Relaxed structures from a DFT study of these cases:
- the sublimation Rh2(C3H3N2)2(CO)4(s) → Rh2(C3H3N2)2(CO)4(g) (C3H3N2 has SMILES c1cn[n-]c1); molecular crystal, 4 formula units per primitive cell
- the sublimation 1/2 Rh2(C3H3N2)2(CO)4(s) → RhC5H3N2O2(g) (C3H3N2 has SMILES c1cn[n-]c1); molecular crystal, 4 formula units per primitive cell
- solid Rh2(C3H3N2)2(CO)4 (C3H3N2 has SMILES c1cn[n-]c1); molecular crystal, 4 formula units per primitive cell
- gaseous Rh2(C3H3N2)2(CO)4 (C3H3N2 has SMILES c1cn[n-]c1); 4 formula units per primitive cell
- gaseous RhC5H3N2O2, the monomer of Rh2(C3H3N2)2(CO)4 (C3H3N2 has SMILES c1cn[n-]c1); 4 formula units per primitive cell

They can include metastable forms, forms that only their symmetry keeps from distorting, and reference structures, such as a clean host or a free molecule. Many lattices were held, and may come from another functional.

The crystal (Rh2(C3H3N2)2(CO)4), relaxed in rev-vdW-DF2 with the lattice free:
{"group": "Pnma", "cell": {"a": 6.398, "b": 15.642, "c": 13.144}, "sites": [["C", "4c", 0.0418, 0.25, 0.8487], ["C", "4c", 0.042, 0.25, 0.2069], ["C", "8d", 0.0414, 0.1795, 0.2718], ["C", "8d", 0.101, 0.0753, 0.6216], ["C", "8d", 0.1547, 0.1794, 0.8835], ["C", "8d", 0.2064, 0.5802, 0.9452], ["H", "4c", 0.0445, 0.25, 0.1242], ["H", "4c", 0.1032, 0.75, 0.1946], ["H", "8d", 0.0428, 0.1116, 0.2547], ["H", "8d", 0.125, 0.1115, 0.8739], ["N", "8d", 0.0371, 0.2064, 0.3695], ["N", "8d", 0.1766, 0.7064, 0.4365], ["O", "8d", 0.0647, 0.5454, 0.9088], ["O", "8d", 0.1243, 0.0361, 0.6957], ["Rh", "8d", 0.0708, 0.1378, 0.5027]]}

A free molecule (10 C, 6 H, 4 N, 4 O and 2 Rh atoms), relaxed in rev-vdW-DF2:
26
pbc="F F F"
H 1.433 -3.453 2.661
H -0.138 -0.442 -4.565
H 2.902 -1.308 1.73
H -1.164 -2.79 1.997
H 1.867 0.676 -3.03
H -2.199 -0.806 -2.764
O 1.738 3.914 -1.134
O 2.588 2.284 2.776
O -3.959 1.837 -0.761
O -3.108 0.207 3.149
C 1.582 2.897 -0.602
C 2.104 1.896 1.798
C -3.127 1.18 -0.294
C -2.605 0.18 2.107
C 1.075 -2.562 2.157
C -0.156 -0.201 -3.508
C 1.831 -1.486 1.689
C -0.242 -2.241 1.825
C 0.867 0.361 -2.744
C -1.206 -0.394 -2.608
N 1.012 -0.589 1.101
N -0.263 -1.053 1.185
N 0.454 0.481 -1.465
N -0.821 0.016 -1.381
Rh 1.325 1.265 0.239
Rh -1.789 0.13 0.443

A free molecule (5 C, 3 H, 2 N, 2 O and 1 Rh atoms), relaxed in rev-vdW-DF2:
13
pbc="F F F"
H 0.249 2.827 0.663
H -2.079 2.205 2.02
H -2.461 -0.481 1.486
O 3.377 -0.604 -2.409
O 0.767 -3.791 -1.616
C 2.398 -0.73 -1.799
C 0.808 -2.671 -1.316
N 0.171 0.779 0.115
C -0.279 1.882 0.735
C -1.459 1.548 1.418
C -1.669 0.185 1.158
N -0.671 -0.249 0.371
Rh 0.849 -0.9 -0.825
